Relaxed structures from a DFT study of the bcc W(110) / 7 F atoms per nm² / bcc W(110) junction

They can include metastable forms and reference structures, such as a clean host or a free molecule. Learned potentials proposed many of the starting structures, and made any amorphous part.

The stack (F4W78), relaxed in r2SCAN under constraints:
82
Lattice="7.7624 0 0 2.5875 7.3185 0 0 0 34" pbc="T T F"
W 3.881 0 6.5
W 1.294 0.915 6.5
W 6.469 1.83 6.5
W 3.881 2.744 6.5
W 1.294 3.659 6.5
W 6.469 4.574 6.5
W 3.881 5.489 6.5
W 9.056 6.404 6.5
W 0 0 8.741
W 5.175 0.915 8.741
W 2.587 1.83 8.741
W 7.762 2.744 8.741
W 5.175 3.659 8.741
W 2.587 4.574 8.741
W 7.762 5.489 8.741
W 5.175 6.404 8.741
W 3.868 0.022 10.965
W 1.297 0.901 10.983
W 6.479 1.814 10.988
W 3.9 2.747 11.004
W 1.309 3.64 10.991
W 6.467 4.578 10.983
W 3.879 5.492 10.99
W 9.047 6.39 11.007
W 7.723 5.538 13.094
W 7.767 2.671 13.154
W 5.189 3.642 13.182
W 5.179 6.413 13.223
W 0.012 0.002 13.263
W 5.168 0.885 13.258
W 2.624 1.804 13.255
W 2.708 4.576 13.27
F 8.689 4.234 14.384
W 1.362 0.955 15.536
W 6.361 1.679 15.536
W 3.817 2.679 15.532
W 3.754 0.003 15.555
W 3.899 5.593 15.576
W 9.139 6.509 15.592
F 5.512 4.059 15.738
F 7.4 5.359 15.834
F 7.931 2.964 15.901
W 7.757 0.043 17.833
W 5.161 0.961 17.835
W 2.611 1.892 17.831
W 2.59 4.613 17.817
W 7.784 2.772 17.947
W 5.187 3.733 17.884
W 7.741 5.539 17.914
W 5.136 6.489 17.892
W 3.872 0.051 20.102
W 1.287 0.961 20.109
W 6.461 1.868 20.099
W 3.884 2.792 20.095
W 9.055 3.702 20.098
W 6.455 4.626 20.098
W 3.862 5.533 20.091
W 9.046 6.451 20.101
W 7.76 0.048 22.334
W 5.169 0.961 22.342
W 2.579 1.876 22.336
W 7.757 2.796 22.34
W 5.17 3.705 22.335
W 2.586 4.622 22.337
W 7.759 5.534 22.339
W 5.173 6.447 22.34
W 3.877 0.044 24.584
W 1.289 0.959 24.584
W 6.464 1.874 24.584
W 3.877 2.789 24.584
W 9.052 3.703 24.584
W 6.464 4.618 24.584
W 3.877 5.533 24.584
W 9.052 6.448 24.584
W 7.758 0.044 26.824
W 5.17 0.959 26.824
W 2.583 1.874 26.824
W 7.758 2.789 26.824
W 5.17 3.703 26.824
W 2.583 4.618 26.824
W 7.758 5.533 26.824
W 5.17 6.448 26.824

The stack (F4W78), relaxed in r2SCAN under constraints:
82
Lattice="7.7624 0 0 2.5875 7.3185 0 0 0 34" pbc="T T F"
W 3.881 0 6.5
W 1.294 0.915 6.5
W 6.469 1.83 6.5
W 3.881 2.744 6.5
W 1.294 3.659 6.5
W 6.469 4.574 6.5
W 3.881 5.489 6.5
W 9.056 6.404 6.5
W 0 0 8.741
W 5.175 0.915 8.741
W 2.587 1.83 8.741
W 7.762 2.744 8.741
W 5.175 3.659 8.741
W 2.587 4.574 8.741
W 7.762 5.489 8.741
W 5.175 6.404 8.741
W 3.879 0.001 10.976
W 1.291 0.908 10.986
W 6.478 1.833 10.989
W 3.883 2.741 10.987
W 9.049 3.664 10.988
W 6.452 4.571 10.993
W 3.876 5.489 10.983
W 9.051 6.409 10.982
W 2.617 1.807 13.135
W 5.206 0.928 13.25
W 7.777 2.772 13.195
W 2.569 4.583 13.165
W 7.727 5.529 13.187
W 5.174 6.399 13.248
W 10.341 7.317 13.246
W 5.181 3.652 13.261
F 2.753 2.002 15.178
F 2.232 4.396 15.245
F 8.107 3.094 15.335
W 6.494 4.626 15.512
W 3.971 5.543 15.497
W 8.935 6.355 15.533
W 1.192 0.711 15.56
W 6.414 1.712 15.559
W 6.545 7.307 15.552
F 3.514 3.267 16.697
W 5.215 0.838 17.825
W 5.299 3.608 17.807
W 5.194 6.353 17.817
W 2.587 7.237 17.828
W 2.6 1.709 17.927
W 7.782 2.675 17.905
W 7.775 5.441 17.856
W 2.558 4.575 17.992
W 1.312 0.847 20.098
W 6.491 1.781 20.08
W 3.902 2.672 20.094
W 1.296 3.613 20.103
W 6.47 4.529 20.096
W 3.878 5.425 20.079
W 9.048 6.377 20.123
W 6.478 7.253 20.104
W 5.177 0.869 22.347
W 2.592 1.782 22.338
W 7.767 2.694 22.337
W 5.182 3.61 22.33
W 2.593 4.524 22.34
W 7.768 5.438 22.343
W 5.184 6.356 22.343
W 2.592 7.268 22.336
W 1.296 0.866 24.585
W 6.471 1.781 24.585
W 3.884 2.695 24.585
W 1.296 3.61 24.585
W 6.471 4.525 24.585
W 3.884 5.44 24.585
W 9.059 6.355 24.585
W 6.471 7.269 24.585
W 5.178 0.866 26.826
W 2.59 1.781 26.826
W 7.765 2.695 26.826
W 5.178 3.61 26.826
W 2.59 4.525 26.826
W 7.765 5.44 26.826
W 5.178 6.355 26.826
W 2.59 7.269 26.826

The stack (F4W78), relaxed in r2SCAN under constraints:
82
Lattice="7.7624 0 0 2.5875 7.3185 0 0 0 34" pbc="T T F"
W 3.881 0 6.5
W 1.294 0.915 6.5
W 6.469 1.83 6.5
W 3.881 2.744 6.5
W 1.294 3.659 6.5
W 6.469 4.574 6.5
W 3.881 5.489 6.5
W 9.056 6.404 6.5
W 0 0 8.741
W 5.175 0.915 8.741
W 2.587 1.83 8.741
W 7.762 2.744 8.741
W 5.175 3.659 8.741
W 2.587 4.574 8.741
W 7.762 5.489 8.741
W 5.175 6.404 8.741
W 3.881 0.001 10.979
W 1.293 0.915 10.98
W 6.466 1.825 10.982
W 3.886 2.748 11
W 1.296 3.657 10.981
W 6.469 4.573 10.984
W 3.875 5.489 10.976
W 9.049 6.401 10.998
W 5.174 0.918 13.245
W 2.578 1.828 13.215
W 7.756 2.751 13.193
W 5.175 3.676 13.237
W 2.586 4.587 13.228
W 7.751 5.485 13.245
W 5.186 6.409 13.181
W 2.59 7.317 13.214
W 6.444 1.787 15.407
W 3.784 2.755 15.45
W 1.368 3.724 15.439
W 3.834 5.518 15.434
W 3.932 0.015 15.473
W 1.291 0.929 15.456
W 9.071 6.452 15.48
F 5.773 5.399 16.096
F 7.188 3.668 16.168
F 5.294 2.852 16.854
W 2.641 4.622 17.749
W 0.075 0.069 17.794
W 2.563 1.841 17.815
W 5.116 6.488 17.811
W 5.196 0.926 17.861
W 7.911 2.675 17.878
W 7.979 5.634 17.887
F 6.212 4.529 18.07
W 3.923 2.775 20.049
W 3.9 0.022 20.058
W 1.335 0.924 20.109
W 6.501 1.829 20.083
W 1.336 3.661 20.066
W 3.889 5.509 20.07
W 9.089 6.414 20.066
W 6.487 4.566 20.159
W 0.049 0.025 22.324
W 5.217 0.928 22.316
W 2.642 1.854 22.306
W 7.81 2.764 22.325
W 5.216 3.677 22.317
W 2.625 4.599 22.317
W 7.801 5.507 22.319
W 5.217 6.425 22.325
W 3.922 0.017 24.563
W 1.334 0.932 24.563
W 6.509 1.847 24.563
W 3.922 2.761 24.563
W 1.334 3.676 24.563
W 6.509 4.591 24.563
W 3.922 5.506 24.563
W 9.097 6.421 24.563
W 0.041 0.017 26.804
W 5.216 0.932 26.804
W 2.628 1.847 26.804
W 7.803 2.761 26.804
W 5.216 3.676 26.804
W 2.628 4.591 26.804
W 7.803 5.506 26.804
W 5.216 6.421 26.804

The stack (F4W79), relaxed in r2SCAN under constraints:
83
Lattice="7.7624 0 0 2.5875 7.3185 0 0 0 34" pbc="T T F"
W 3.881 0 6.5
W 1.294 0.915 6.5
W 6.469 1.83 6.5
W 3.881 2.744 6.5
W 1.294 3.659 6.5
W 6.469 4.574 6.5
W 3.881 5.489 6.5
W 9.056 6.404 6.5
W 0 0 8.741
W 5.175 0.915 8.741
W 2.587 1.83 8.741
W 7.762 2.744 8.741
W 5.175 3.659 8.741
W 2.587 4.574 8.741
W 7.762 5.489 8.741
W 5.175 6.404 8.741
W 3.873 0.019 10.98
W 1.297 0.911 10.981
W 6.476 1.825 10.994
W 3.877 2.745 10.99
W 9.054 3.656 10.996
W 6.458 4.582 10.984
W 3.867 5.508 10.976
W 9.059 6.409 10.994
W 5.11 3.715 13.112
W 7.739 5.589 13.138
W 7.816 2.665 13.179
W 5.152 6.442 13.235
W 7.756 0.013 13.252
W 5.176 0.904 13.266
W 2.582 1.846 13.262
W 2.603 4.578 13.272
F 7.575 4.14 14.615
F 5.66 3.433 15.105
W 3.792 5.563 15.442
W 3.83 0.082 15.469
W 1.315 0.869 15.608
W 3.823 2.627 15.621
W 9.155 6.429 15.598
W 6.562 1.656 15.752
W 1.424 3.495 15.774
F 7.318 5.615 16.098
F 5.405 4.91 16.59
W 5.216 0.832 17.943
W 2.615 4.481 17.938
W 2.638 7.212 17.947
W 2.636 1.726 17.958
W 7.825 2.619 17.974
W 5.163 6.391 18.025
W 5.242 3.47 18.072
W 7.869 5.347 18.095
W 1.334 0.827 20.231
W 6.521 1.718 20.232
W 3.921 2.648 20.22
W 1.35 3.548 20.236
W 6.523 4.473 20.226
W 3.924 5.4 20.216
W 9.103 6.312 20.223
W 6.504 7.232 20.219
W 5.22 0.824 22.465
W 2.63 1.734 22.468
W 7.805 2.654 22.468
W 5.217 3.567 22.465
W 2.632 4.484 22.463
W 7.805 5.398 22.464
W 5.219 6.311 22.462
W 2.635 7.229 22.469
W 1.338 0.824 24.712
W 6.513 1.738 24.712
W 3.926 2.653 24.712
W 1.338 3.568 24.712
W 6.513 4.483 24.712
W 3.926 5.398 24.712
W 9.101 6.312 24.712
W 6.513 7.227 24.712
W 5.22 0.824 26.952
W 2.632 1.738 26.952
W 7.807 2.653 26.952
W 5.22 3.568 26.952
W 2.632 4.483 26.952
W 7.807 5.398 26.952
W 5.22 6.312 26.952
W 2.632 7.227 26.952

The stack (F4W77), relaxed in r2SCAN under constraints:
81
Lattice="7.7624 0 0 2.5875 7.3185 0 0 0 34" pbc="T T F"
W 3.881 0 6.5
W 1.294 0.915 6.5
W 6.469 1.83 6.5
W 3.881 2.744 6.5
W 1.294 3.659 6.5
W 6.469 4.574 6.5
W 3.881 5.489 6.5
W 9.056 6.404 6.5
W 0 0 8.741
W 5.175 0.915 8.741
W 2.587 1.83 8.741
W 7.762 2.744 8.741
W 5.175 3.659 8.741
W 2.587 4.574 8.741
W 7.762 5.489 8.741
W 5.175 6.404 8.741
W 1.294 0.915 10.983
W 6.468 1.829 10.977
W 3.886 2.75 10.977
W 1.302 3.656 10.982
W 6.484 4.579 10.986
W 3.884 5.487 10.993
W 9.062 6.409 10.989
W 6.456 7.315 10.989
W 5.134 0.911 13.192
W 2.587 1.825 13.244
W 7.765 2.743 13.216
W 5.211 3.672 13.216
W 2.606 4.569 13.188
W 7.775 5.501 13.233
W 5.166 6.387 13.246
W 10.33 7.317 13.182
F 2.858 4.845 15.292
F 9.908 7.221 15.282
W 6.403 1.842 15.449
W 3.985 2.784 15.447
W 3.922 0.019 15.454
W 1.382 0.977 15.468
W 8.98 3.55 15.463
W 6.49 4.615 15.454
F 3.577 6.378 16.758
F 9.318 6.756 17.631
W 5.223 0.95 17.716
W 2.651 1.888 17.718
W 7.793 2.715 17.706
W 5.24 3.632 17.721
W 7.715 5.42 17.691
W 2.728 4.551 17.773
W 5.306 6.407 17.755
W 1.361 0.934 19.93
W 1.406 3.696 19.929
W 3.974 0.032 19.955
W 6.57 1.871 19.966
W 3.968 2.756 19.97
W 6.573 4.598 19.951
W 3.985 5.511 19.977
W 9.167 6.462 19.975
W 0.082 0.022 22.18
W 5.258 0.944 22.197
W 2.664 1.85 22.178
W 7.849 2.775 22.19
W 5.262 3.683 22.196
W 2.675 4.592 22.191
W 7.863 5.521 22.175
W 5.267 6.429 22.193
W 3.973 0.026 24.433
W 1.385 0.941 24.433
W 6.56 1.855 24.433
W 3.973 2.77 24.433
W 1.385 3.685 24.433
W 6.56 4.6 24.433
W 3.973 5.515 24.433
W 9.148 6.429 24.433
W 0.092 0.026 26.674
W 5.267 0.941 26.674
W 2.679 1.855 26.674
W 7.854 2.77 26.674
W 5.267 3.685 26.674
W 2.679 4.6 26.674
W 7.854 5.515 26.674
W 5.267 6.429 26.674

The stack (F4W79), relaxed in r2SCAN under constraints:
83
Lattice="7.7624 0 0 2.5875 7.3185 0 0 0 34" pbc="T T F"
W 3.881 0 6.5
W 1.294 0.915 6.5
W 6.469 1.83 6.5
W 3.881 2.744 6.5
W 1.294 3.659 6.5
W 6.469 4.574 6.5
W 3.881 5.489 6.5
W 9.056 6.404 6.5
W 0 0 8.741
W 5.175 0.915 8.741
W 2.587 1.83 8.741
W 7.762 2.744 8.741
W 5.175 3.659 8.741
W 2.587 4.574 8.741
W 7.762 5.489 8.741
W 5.175 6.404 8.741
W 3.898 0.009 10.987
W 1.284 0.913 11.003
W 6.467 1.833 10.972
W 3.89 2.734 10.995
W 9.041 3.65 10.987
W 6.475 4.563 10.993
W 3.883 5.488 10.956
W 9.06 6.411 11.001
W 2.455 4.437 13.124
W 5.351 6.486 13.127
W 7.695 0.098 13.218
W 5.217 3.596 13.186
W 5.183 0.949 13.284
W 2.57 1.825 13.296
W 7.729 2.751 13.284
W 7.772 5.504 13.301
F 3.577 5.919 14.111
F 4.664 4.384 15.027
W 3.905 0.043 15.628
W 1.169 1.039 15.622
W 6.455 1.848 15.638
W 9.009 3.649 15.629
W 8.982 6.565 15.623
W 3.843 2.586 15.676
W 6.632 4.56 15.674
F 2.734 5.083 15.968
F 4.647 6.436 15.97
W 5.145 0.92 17.937
W 2.575 1.841 17.924
W 7.768 2.776 17.936
W 7.759 5.506 17.924
W 7.711 0.076 17.989
W 5.197 3.632 17.974
W 2.634 4.591 18.012
W 5.145 6.366 18.013
W 3.869 0.013 20.189
W 1.285 0.938 20.194
W 6.46 1.843 20.191
W 3.873 2.751 20.193
W 9.05 3.677 20.189
W 6.469 4.586 20.194
W 3.872 5.503 20.204
W 9.041 6.422 20.195
W 7.755 0.015 22.432
W 5.168 0.932 22.432
W 2.579 1.846 22.432
W 7.752 2.759 22.432
W 5.166 3.676 22.43
W 2.578 4.59 22.435
W 7.753 5.505 22.432
W 5.166 6.421 22.434
W 3.874 0.015 24.677
W 1.286 0.93 24.677
W 6.461 1.845 24.677
W 3.874 2.76 24.677
W 9.049 3.674 24.677
W 6.461 4.589 24.677
W 3.874 5.504 24.677
W 9.049 6.419 24.677
W 7.755 0.015 26.918
W 5.167 0.93 26.918
W 2.58 1.845 26.918
W 7.755 2.76 26.918
W 5.167 3.674 26.918
W 2.58 4.589 26.918
W 7.755 5.504 26.918
W 5.167 6.419 26.918

The stack (F4W78), relaxed in r2SCAN under constraints:
82
Lattice="7.7624 0 0 2.5875 7.3185 0 0 0 34" pbc="T T F"
W 3.881 0 6.5
W 1.294 0.915 6.5
W 6.469 1.83 6.5
W 3.881 2.744 6.5
W 1.294 3.659 6.5
W 6.469 4.574 6.5
W 3.881 5.489 6.5
W 9.056 6.404 6.5
W 0 0 8.741
W 5.175 0.915 8.741
W 2.587 1.83 8.741
W 7.762 2.744 8.741
W 5.175 3.659 8.741
W 2.587 4.574 8.741
W 7.762 5.489 8.741
W 5.175 6.404 8.741
W 3.883 0.011 10.992
W 1.284 0.918 10.987
W 6.467 1.833 10.989
W 3.876 2.76 10.968
W 1.3 3.662 10.973
W 6.475 4.58 11.005
W 3.885 5.5 10.998
W 9.057 6.398 10.988
W 5.165 0.968 13.111
W 2.548 1.84 13.204
W 5.158 3.682 13.242
W 2.576 4.56 13.21
W 7.781 5.438 13.207
W 5.127 6.436 13.238
W 7.754 2.744 13.26
W 2.58 7.297 13.258
F 6.668 6.331 14.788
F 4.867 0.964 15.277
W 1.315 0.878 15.478
W 6.663 1.873 15.464
W 3.823 2.795 15.477
W 1.331 3.641 15.525
W 3.804 5.407 15.513
W 9.173 6.262 15.527
W 6.465 4.439 15.677
F 3.279 0.316 16.603
F 8.175 7.252 17.141
W 7.765 2.629 17.826
W 5.138 3.516 17.799
W 2.575 7.227 17.837
W 2.535 1.766 17.881
W 2.556 4.455 17.853
W 7.755 5.338 17.903
W 5.104 6.182 17.854
W 1.266 0.775 20.05
W 6.436 1.681 20.044
W 3.863 2.587 20.049
W 1.258 3.528 20.087
W 6.446 4.422 20.07
W 3.844 5.338 20.083
W 9.029 6.279 20.116
W 6.447 7.165 20.069
W 5.141 0.777 22.308
W 2.554 1.693 22.306
W 7.725 2.597 22.297
W 5.138 3.518 22.309
W 2.558 4.432 22.311
W 7.726 5.341 22.32
W 5.15 6.266 22.296
W 2.56 7.18 22.313
W 1.263 0.775 24.551
W 6.438 1.689 24.551
W 3.851 2.604 24.551
W 1.263 3.519 24.551
W 6.438 4.434 24.551
W 3.851 5.349 24.551
W 9.026 6.263 24.551
W 6.438 7.178 24.551
W 5.145 0.775 26.792
W 2.557 1.689 26.792
W 7.732 2.604 26.792
W 5.145 3.519 26.792
W 2.557 4.434 26.792
W 7.732 5.349 26.792
W 5.145 6.263 26.792
W 2.557 7.178 26.792

The stack (F4W77), relaxed in r2SCAN under constraints:
81
Lattice="7.7624 0 0 2.5875 7.3185 0 0 0 34" pbc="T T F"
W 3.881 0 6.5
W 1.294 0.915 6.5
W 6.469 1.83 6.5
W 3.881 2.744 6.5
W 1.294 3.659 6.5
W 6.469 4.574 6.5
W 3.881 5.489 6.5
W 9.056 6.404 6.5
W 0 0 8.741
W 5.175 0.915 8.741
W 2.587 1.83 8.741
W 7.762 2.744 8.741
W 5.175 3.659 8.741
W 2.587 4.574 8.741
W 7.762 5.489 8.741
W 5.175 6.404 8.741
W 1.297 0.915 10.997
W 6.474 1.832 10.987
W 3.873 2.729 10.982
W 1.308 3.672 10.989
W 6.47 4.574 10.97
W 3.881 5.481 10.998
W 9.063 6.416 10.98
W 6.465 7.314 10.993
W 7.767 0.033 13.18
W 5.174 0.911 13.212
W 2.57 1.796 13.223
W 7.761 2.776 13.201
W 5.178 3.637 13.197
W 2.592 4.575 13.167
W 7.755 5.467 13.218
W 5.165 6.359 13.202
F 0.358 0.148 15.447
F 1.964 2.105 15.434
F 2.668 4.567 15.448
W 4.012 0.032 15.455
W 6.486 1.875 15.454
W 4.001 2.779 15.457
W 6.514 4.465 15.455
F 4.82 6.19 15.452
W 8.888 6.363 15.457
W 7.767 0.03 17.723
W 5.176 0.91 17.694
W 2.57 1.797 17.68
W 7.763 2.774 17.699
W 5.176 3.64 17.707
W 2.591 4.572 17.74
W 7.757 5.464 17.683
W 5.163 6.361 17.701
W 1.295 0.913 19.909
W 6.471 1.83 19.919
W 3.87 2.725 19.926
W 1.303 3.669 19.918
W 6.468 4.571 19.937
W 3.879 5.478 19.908
W 9.06 6.414 19.928
W 6.464 7.31 19.914
W 5.172 0.912 22.164
W 2.583 1.826 22.16
W 7.759 2.737 22.159
W 5.171 3.659 22.158
W 2.583 4.57 22.161
W 7.76 5.485 22.161
W 5.171 6.403 22.161
W 2.587 7.315 22.158
W 1.291 0.913 24.405
W 6.466 1.828 24.405
W 3.878 2.743 24.405
W 9.053 3.657 24.405
W 6.466 4.572 24.405
W 3.878 5.487 24.405
W 9.053 6.402 24.405
W 6.466 7.317 24.405
W 5.172 0.913 26.646
W 2.585 1.828 26.646
W 7.759 2.743 26.646
W 5.172 3.657 26.646
W 2.585 4.572 26.646
W 7.759 5.487 26.646
W 5.172 6.402 26.646
W 10.347 7.317 26.646

The stack (F4W77), relaxed in r2SCAN under constraints:
81
Lattice="7.7624 0 0 2.5875 7.3185 0 0 0 34" pbc="T T F"
W 3.881 0 6.5
W 1.294 0.915 6.5
W 6.469 1.83 6.5
W 3.881 2.744 6.5
W 1.294 3.659 6.5
W 6.469 4.574 6.5
W 3.881 5.489 6.5
W 9.056 6.404 6.5
W 0 0 8.741
W 5.175 0.915 8.741
W 2.587 1.83 8.741
W 7.762 2.744 8.741
W 5.175 3.659 8.741
W 2.587 4.574 8.741
W 7.762 5.489 8.741
W 5.175 6.404 8.741
W 3.882 0.001 10.99
W 1.279 0.914 10.989
W 6.45 1.837 10.992
W 3.865 2.743 10.988
W 9.048 3.672 10.984
W 6.467 4.578 10.979
W 3.88 5.483 10.966
W 9.062 6.415 11.003
W 0.032 0.015 13.141
W 2.577 1.824 13.245
W 7.762 2.824 13.201
W 5.134 3.68 13.214
W 2.583 4.58 13.222
W 5.19 6.402 13.19
W 5.104 0.931 13.254
W 7.763 5.503 13.263
F 6.863 1.416 14.497
F 3.01 7.165 15.282
W 3.905 2.651 15.441
W 1.313 3.685 15.44
W 6.388 4.475 15.451
W 3.939 5.362 15.517
W 6.374 7.243 15.5
W 8.92 6.285 15.569
F 0.929 1.777 16.268
F 6.823 0.662 16.886
W 2.53 1.75 17.697
W 5.091 3.579 17.724
W 2.535 4.528 17.712
W 7.645 5.358 17.738
W 5.087 6.315 17.74
W 5.016 0.848 17.765
W 7.637 2.726 17.787
W 1.172 0.833 19.914
W 8.925 3.58 19.93
W 3.75 5.428 19.945
W 8.948 6.334 19.938
W 6.349 7.25 19.948
W 6.353 1.757 19.983
W 3.757 2.678 19.961
W 6.339 4.513 19.986
W 5.049 0.848 22.193
W 2.458 1.761 22.17
W 7.646 2.679 22.189
W 5.049 3.596 22.19
W 2.47 4.507 22.191
W 7.648 5.426 22.178
W 5.054 6.339 22.192
W 10.231 7.25 22.184
W 1.171 0.847 24.429
W 6.346 1.762 24.429
W 3.759 2.677 24.429
W 8.934 3.591 24.429
W 6.346 4.506 24.429
W 3.759 5.421 24.429
W 8.934 6.336 24.429
W 6.346 7.251 24.429
W 5.052 0.847 26.67
W 2.465 1.762 26.67
W 7.64 2.677 26.67
W 5.052 3.591 26.67
W 2.465 4.506 26.67
W 7.64 5.421 26.67
W 5.052 6.336 26.67
W 10.227 7.251 26.67

The stack (F4W79), relaxed in r2SCAN under constraints:
83
Lattice="7.7624 0 0 2.5875 7.3185 0 0 0 34" pbc="T T F"
W 3.881 0 6.5
W 1.294 0.915 6.5
W 6.469 1.83 6.5
W 3.881 2.744 6.5
W 1.294 3.659 6.5
W 6.469 4.574 6.5
W 3.881 5.489 6.5
W 9.056 6.404 6.5
W 0 0 8.741
W 5.175 0.915 8.741
W 2.587 1.83 8.741
W 7.762 2.744 8.741
W 5.175 3.659 8.741
W 2.587 4.574 8.741
W 7.762 5.489 8.741
W 5.175 6.404 8.741
W 3.876 0.007 10.981
W 1.292 0.914 10.993
W 6.465 1.822 10.992
W 3.881 2.745 10.995
W 1.294 3.658 10.984
W 6.47 4.57 10.98
W 3.888 5.494 10.984
W 9.055 6.4 10.987
W 5.178 0.907 13.243
W 2.598 1.807 13.245
W 7.75 2.758 13.208
W 5.163 3.666 13.239
W 2.588 4.579 13.227
W 7.733 5.536 13.19
W 5.192 6.385 13.212
W 2.595 7.314 13.257
W 8.984 3.805 15.223
W 1.322 0.769 15.389
W 6.404 1.868 15.434
W 3.879 0.002 15.542
W 3.975 2.725 15.492
W 6.466 4.611 15.496
W 3.893 5.497 15.538
W 9.056 6.391 15.555
F 2.081 2.862 16.788
F 7.992 1.693 16.877
W 5.178 3.737 17.754
W 7.719 5.509 17.776
W 5.209 0.825 17.906
W 5.249 6.355 17.882
W 2.692 4.638 17.995
W 2.706 7.149 18.009
W 2.852 1.599 18.161
F 8.544 3.641 18.307
F 6.629 2.346 18.361
W 3.988 2.656 20.242
W 3.963 5.387 20.225
W 9.137 6.318 20.219
W 1.421 0.79 20.262
W 6.614 1.711 20.343
W 1.376 3.519 20.331
W 6.514 4.549 20.277
W 6.593 7.198 20.272
W 5.274 0.82 22.5
W 2.697 1.731 22.506
W 7.864 2.645 22.506
W 5.273 3.575 22.498
W 2.682 4.481 22.491
W 7.864 5.394 22.499
W 5.275 6.309 22.497
W 2.69 7.213 22.5
W 1.392 0.82 24.745
W 6.567 1.735 24.745
W 3.979 2.65 24.745
W 1.392 3.564 24.745
W 6.567 4.479 24.745
W 3.979 5.394 24.745
W 9.154 6.309 24.745
W 6.567 7.224 24.745
W 5.273 0.82 26.986
W 2.686 1.735 26.986
W 7.861 2.65 26.986
W 5.273 3.564 26.986
W 2.686 4.479 26.986
W 7.861 5.394 26.986
W 5.273 6.309 26.986
W 2.686 7.224 26.986

The stack (F4W77), relaxed in r2SCAN under constraints:
81
Lattice="7.7624 0 0 2.5875 7.3185 0 0 0 34" pbc="T T F"
W 3.881 0 6.5
W 1.294 0.915 6.5
W 6.469 1.83 6.5
W 3.881 2.744 6.5
W 1.294 3.659 6.5
W 6.469 4.574 6.5
W 3.881 5.489 6.5
W 9.056 6.404 6.5
W 0 0 8.741
W 5.175 0.915 8.741
W 2.587 1.83 8.741
W 7.762 2.744 8.741
W 5.175 3.659 8.741
W 2.587 4.574 8.741
W 7.762 5.489 8.741
W 5.175 6.404 8.741
W 1.284 0.903 10.992
W 6.463 1.844 10.98
W 3.884 2.743 10.972
W 1.295 3.659 10.999
W 6.47 4.579 10.991
W 3.884 5.473 10.982
W 9.052 6.406 10.992
W 6.459 7.314 10.983
W 0.029 0.035 13.143
W 5.157 0.925 13.203
W 2.577 1.852 13.245
W 7.747 2.721 13.236
W 5.175 3.663 13.226
W 2.626 4.543 13.194
W 7.746 5.503 13.218
W 5.182 6.409 13.225
F 9.172 5.216 14.731
W 3.873 0.043 15.411
W 6.395 1.864 15.432
W 1.387 0.937 15.463
W 3.848 2.729 15.476
W 6.394 4.514 15.482
W 4.001 5.406 15.516
F 9.814 7.216 15.717
F 8.516 4.309 16.683
F 7.824 6.433 16.685
W 2.622 1.755 17.715
W 7.773 2.693 17.7
W 2.606 4.467 17.745
W 5.174 0.883 17.788
W 5.183 3.616 17.764
W 5.167 6.351 17.76
W 2.668 7.236 17.796
W 6.506 4.541 19.945
W 9.075 6.351 19.941
W 1.305 0.866 19.978
W 6.489 1.783 19.96
W 3.909 2.7 19.974
W 1.304 3.617 19.979
W 3.9 5.428 19.966
W 6.49 7.261 19.97
W 5.199 0.875 22.203
W 2.61 1.785 22.205
W 7.786 2.702 22.205
W 5.204 3.617 22.19
W 2.61 4.528 22.203
W 7.781 5.447 22.201
W 5.194 6.363 22.204
W 2.603 7.269 22.194
W 1.317 0.869 24.445
W 6.491 1.783 24.445
W 3.904 2.698 24.445
W 1.317 3.613 24.445
W 6.491 4.528 24.445
W 3.904 5.443 24.445
W 9.079 6.358 24.445
W 6.491 7.272 24.445
W 5.198 0.869 26.686
W 2.61 1.783 26.686
W 7.785 2.698 26.686
W 5.198 3.613 26.686
W 2.61 4.528 26.686
W 7.785 5.443 26.686
W 5.198 6.358 26.686
W 2.61 7.272 26.686

The stack (F4W77), relaxed in r2SCAN under constraints:
81
Lattice="7.7624 0 0 2.5875 7.3185 0 0 0 34" pbc="T T F"
W 3.881 0 6.5
W 1.294 0.915 6.5
W 6.469 1.83 6.5
W 3.881 2.744 6.5
W 1.294 3.659 6.5
W 6.469 4.574 6.5
W 3.881 5.489 6.5
W 9.056 6.404 6.5
W 0 0 8.741
W 5.175 0.915 8.741
W 2.587 1.83 8.741
W 7.762 2.744 8.741
W 5.175 3.659 8.741
W 2.587 4.574 8.741
W 7.762 5.489 8.741
W 5.175 6.404 8.741
W 3.885 0.003 10.997
W 1.297 0.918 10.979
W 6.466 1.829 10.985
W 3.88 2.746 10.981
W 9.05 3.653 10.997
W 6.467 4.575 10.98
W 3.883 5.485 10.982
W 9.052 6.398 10.977
W 7.761 0.002 13.175
W 5.182 0.921 13.238
W 2.58 1.815 13.234
W 7.748 2.754 13.249
W 5.18 3.641 13.222
W 2.582 4.56 13.211
W 7.764 5.497 13.229
W 5.18 6.4 13.21
W 3.842 0.004 15.447
W 1.253 0.894 15.357
W 9.037 3.683 15.409
W 6.434 4.589 15.427
W 9.048 6.397 15.44
W 3.916 2.746 15.47
W 3.865 5.462 15.454
F 7.085 0.909 16.166
F 8.552 3.432 17.515
W 5.062 0.876 17.734
W 2.767 1.885 17.708
W 5.217 3.77 17.711
W 2.677 4.639 17.723
W 7.69 5.522 17.707
W 5.117 6.361 17.727
F 0.977 0.787 17.834
F 6.678 2.174 17.93
W 9.063 6.435 19.941
W 3.888 0.042 19.955
W 1.292 0.932 20.007
W 6.477 1.888 20.025
W 3.886 2.79 19.977
W 9.047 3.694 20.022
W 6.465 4.655 20.015
W 3.861 5.509 19.972
W 7.762 0.038 22.201
W 5.176 0.96 22.214
W 2.587 1.856 22.213
W 7.755 2.787 22.21
W 5.17 3.704 22.224
W 2.57 4.6 22.203
W 7.764 5.548 22.212
W 5.166 6.444 22.223
W 3.878 0.042 24.457
W 1.29 0.957 24.457
W 6.465 1.872 24.457
W 3.878 2.786 24.457
W 9.053 3.701 24.457
W 6.465 4.616 24.457
W 3.878 5.531 24.457
W 9.053 6.446 24.457
W 7.759 0.042 26.698
W 5.171 0.957 26.698
W 2.584 1.872 26.698
W 7.759 2.786 26.698
W 5.171 3.701 26.698
W 2.584 4.616 26.698
W 7.759 5.531 26.698
W 5.171 6.446 26.698
